Relaxed surfaces of Sb4Te2S (R-3m)

Miller indices refer to the conventional cell with roughly a = 4.3 Å, c = 41.6 Å. A slab's termination, or an adsorbate's site, needn't be the most stable one. Unless it was free, the lattice is the bulk crystal's, which may come from another functional.

A (0001) slab (1 S, 4 Sb and 2 Te atoms), relaxed in r2SCAN+rVV10 with the first 3 atoms held:
7
Lattice="4.193 0 0 -2.0965 3.6313 0 0 0 25.42" pbc="T T F"
Te 2.097 1.21 11.553
Sb 0 0 13.285
S 0 2.421 14.916
Sb 0 0 7.096
Sb 0 2.421 8.671
Sb 2.097 1.21 16.567
Te 0 0 18.279

A (1 0 -1 10) slab (8 S, 32 Sb and 16 Te atoms), relaxed in r2SCAN+rVV10 with the first 18 atoms held:
56
Lattice="8.3861 0 0 0 18.4932 0 0 0 25.2616" pbc="T T F"
Sb 0 13.802 11.201
Sb 4.193 13.802 11.201
Sb 2.097 11.822 11.315
Sb 6.29 11.822 11.315
Te 0 8.881 12.26
Te 4.193 8.881 12.26
Sb 2.097 6.779 12.478
Sb 6.29 6.779 12.478
S 0 4.754 12.631
S 4.193 4.754 12.631
Sb 2.097 2.728 12.783
Sb 6.29 2.728 12.783
Te 0 0.626 13.002
Te 4.193 0.626 13.002
Sb 2.097 16.179 13.947
Sb 6.29 16.179 13.947
Sb 0 14.198 14.06
Sb 4.193 14.198 14.06
S 0 18.141 7.293
Te 0 14.139 7.473
Sb 2.109 16.027 7.521
Sb 6.278 16.027 7.521
Te 4.193 13.987 7.706
Sb 2.097 10.919 8.654
Sb 6.289 10.919 8.654
Sb 0 8.999 9.14
Te 2.054 6.315 9.308
Te 6.332 6.315 9.308
Sb 4.193 9.047 9.321
Sb 0 0.099 9.605
Sb 0 4.397 9.662
Sb 4.193 4.396 9.878
Sb 4.193 0.455 9.977
S 2.233 2.351 10.269
S 6.153 2.351 10.269
Te 2.134 16.673 10.318
Te 6.252 16.673 10.318
Te 2.059 11.328 14.944
Te 6.327 11.328 14.944
S 1.96 7.156 14.993
S 6.426 7.156 14.993
Sb 0 9.052 15.285
Sb 0 5.111 15.383
Sb 4.193 5.11 15.6
Sb 4.193 9.408 15.657
Sb 0 0.461 15.94
Te 2.139 3.193 15.953
Te 6.247 3.193 15.953
Sb 4.193 0.508 16.121
Sb 2.096 17.081 16.607
Sb 6.29 17.081 16.607
Te 0 14.013 17.555
Sb 2.084 11.973 17.741
Sb 6.302 11.973 17.741
Te 4.193 13.862 17.789
S 4.193 9.859 17.969

A (1 0 -1 10) slab (8 S, 32 Sb and 16 Te atoms), relaxed in r2SCAN+rVV10 with the first 18 atoms held:
56
Lattice="8.3861 0 0 0 18.4932 0 0 0 25.2616" pbc="T T F"
Sb 0 13.802 11.201
Sb 4.193 13.802 11.201
Sb 2.097 11.822 11.315
Sb 6.29 11.822 11.315
Te 0 8.881 12.26
Te 4.193 8.881 12.26
Sb 2.097 6.779 12.478
Sb 6.29 6.779 12.478
S 0 4.754 12.631
S 4.193 4.754 12.631
Sb 2.097 2.728 12.783
Sb 6.29 2.728 12.783
Te 0 0.626 13.002
Te 4.193 0.626 13.002
Sb 2.097 16.179 13.947
Sb 6.29 16.179 13.947
Sb 0 14.198 14.06
Sb 4.193 14.198 14.06
S 0 18.183 7.305
Te 0 14.169 7.465
Sb 2.108 16.059 7.519
Sb 6.278 16.059 7.519
Te 4.193 14.021 7.7
Sb 2.101 10.92 8.654
Sb 6.285 10.92 8.654
Sb 0 9.007 9.134
Te 2.066 6.307 9.287
Te 6.32 6.307 9.287
Sb 4.193 9.039 9.32
Sb 0 0.128 9.618
Sb 0 4.418 9.762
Sb 4.193 4.385 9.803
Sb 4.193 0.443 9.973
S 2.221 2.362 10.28
S 6.165 2.362 10.28
Te 2.134 16.689 10.321
Te 6.252 16.689 10.321
Te 2.059 11.312 14.941
Te 6.327 11.312 14.941
S 1.972 7.145 14.982
S 6.414 7.145 14.982
Sb 0 9.064 15.289
Sb 0 5.122 15.459
Sb 4.193 5.089 15.499
Sb 4.193 9.379 15.644
Sb 0 0.468 15.941
Te 2.127 3.2 15.975
Te 6.259 3.2 15.975
Sb 4.193 0.5 16.128
Sb 2.092 17.081 16.608
Sb 6.294 17.081 16.608
Te 0 13.98 17.562
Sb 2.085 11.941 17.742
Sb 6.301 11.941 17.742
Te 4.193 13.831 17.797
S 4.193 9.817 17.957

A (10-14) slab (8 S, 32 Sb and 16 Te atoms), relaxed in r2SCAN+rVV10 with the first 20 atoms held:
56
Lattice="8.3861 0 0 0 14.7962 0 0 0 28.0055" pbc="T T F"
Sb 2.097 1.938 11.791
Sb 6.29 1.938 11.791
Te 0 3.97 12.368
Te 4.193 3.97 12.368
Sb 2.097 7.052 12.582
Sb 6.29 7.052 12.582
Sb 0 8.933 13.212
Sb 4.193 8.933 13.212
Te 2.097 12.014 13.426
Te 6.29 12.014 13.426
Sb 0 14.047 14.003
Sb 4.193 14.047 14.003
S 2.097 1.188 14.613
S 6.29 1.188 14.613
Sb 0 3.126 15.223
Sb 4.193 3.126 15.223
Te 2.097 5.159 15.8
Te 6.29 5.159 15.8
Sb 0 8.24 16.014
Sb 4.193 8.24 16.014
Sb 0 11.789 7.3
S 1.825 13.32 7.718
S 6.561 13.32 7.718
Sb 0 0.518 8.333
Sb 4.193 0.786 8.504
Te 2.102 2.679 8.881
Te 6.284 2.679 8.881
Sb 4.193 5.449 9.385
Sb 0 5.431 9.514
Sb 2.102 7.333 9.765
Sb 6.284 7.333 9.765
Te 4.193 10.613 9.946
Te 0 10.6 10.029
Sb 2.168 12.553 10.516
Sb 6.218 12.553 10.516
S 0 0.006 10.766
S 4.193 14.765 10.881
Sb 2.102 10.154 16.479
Sb 6.284 10.154 16.479
Te 0 13.099 17.136
Te 4.193 13.073 17.06
Sb 2.045 0.446 17.545
Sb 6.341 0.446 17.545
S 0 2.336 17.693
S 4.193 2.383 18.093
Sb 2.083 4.679 18.667
Sb 6.303 4.679 18.667
Te 0 6.538 19.289
Te 4.193 6.501 19.302
Sb 2.122 9.929 19.318
Sb 6.265 9.929 19.318
Sb 4.193 11.858 19.773
Sb 0 11.765 19.854
Te 1.977 0.13 20.355
Te 6.409 0.13 20.355
Sb 4.193 1.835 20.549

A (10-14) slab (8 S, 32 Sb and 16 Te atoms), relaxed in r2SCAN+rVV10 with the first 20 atoms held:
56
Lattice="8.3861 0 0 0 14.7962 0 0 0 28.0055" pbc="T T F"
Sb 2.097 1.938 11.791
Sb 6.29 1.938 11.791
Te 0 3.97 12.368
Te 4.193 3.97 12.368
Sb 2.097 7.052 12.582
Sb 6.29 7.052 12.582
Sb 0 8.933 13.212
Sb 4.193 8.933 13.212
Te 2.097 12.014 13.426
Te 6.29 12.014 13.426
Sb 0 14.047 14.003
Sb 4.193 14.047 14.003
S 2.097 1.188 14.613
S 6.29 1.188 14.613
Sb 0 3.126 15.223
Sb 4.193 3.126 15.223
Te 2.097 5.159 15.8
Te 6.29 5.159 15.8
Sb 0 8.24 16.014
Sb 4.193 8.24 16.014
Sb 0 11.952 7.308
S 1.826 13.479 7.78
S 6.56 13.479 7.78
Sb 0 0.734 8.384
Sb 4.193 1.074 8.422
Sb 0 5.903 8.827
Sb 4.193 5.811 8.912
Te 2.087 2.941 9.009
Te 6.299 2.941 9.009
Sb 2.109 7.498 9.756
Sb 6.277 7.498 9.756
Te 4.193 10.692 9.896
Te 0 10.676 9.972
Sb 2.178 12.633 10.475
Sb 6.208 12.633 10.475
S 4.193 0.038 10.653
S 0 0.11 10.761
Sb 2.104 10.164 16.45
Sb 6.282 10.164 16.45
Te 4.193 13.1 17.033
Te 0 13.12 17.092
Sb 2.009 0.482 17.569
Sb 6.377 0.482 17.569
S 0 2.335 17.814
S 4.193 2.38 18.113
Sb 2.07 4.674 18.666
Sb 6.317 4.674 18.666
Te 0 6.547 19.287
Te 4.193 6.486 19.305
Sb 2.126 9.947 19.287
Sb 6.26 9.947 19.287
Sb 4.193 11.878 19.747
Sb 0 11.774 19.809
Te 1.982 0.053 20.375
Te 6.404 0.053 20.375
Sb 4.193 1.78 20.525
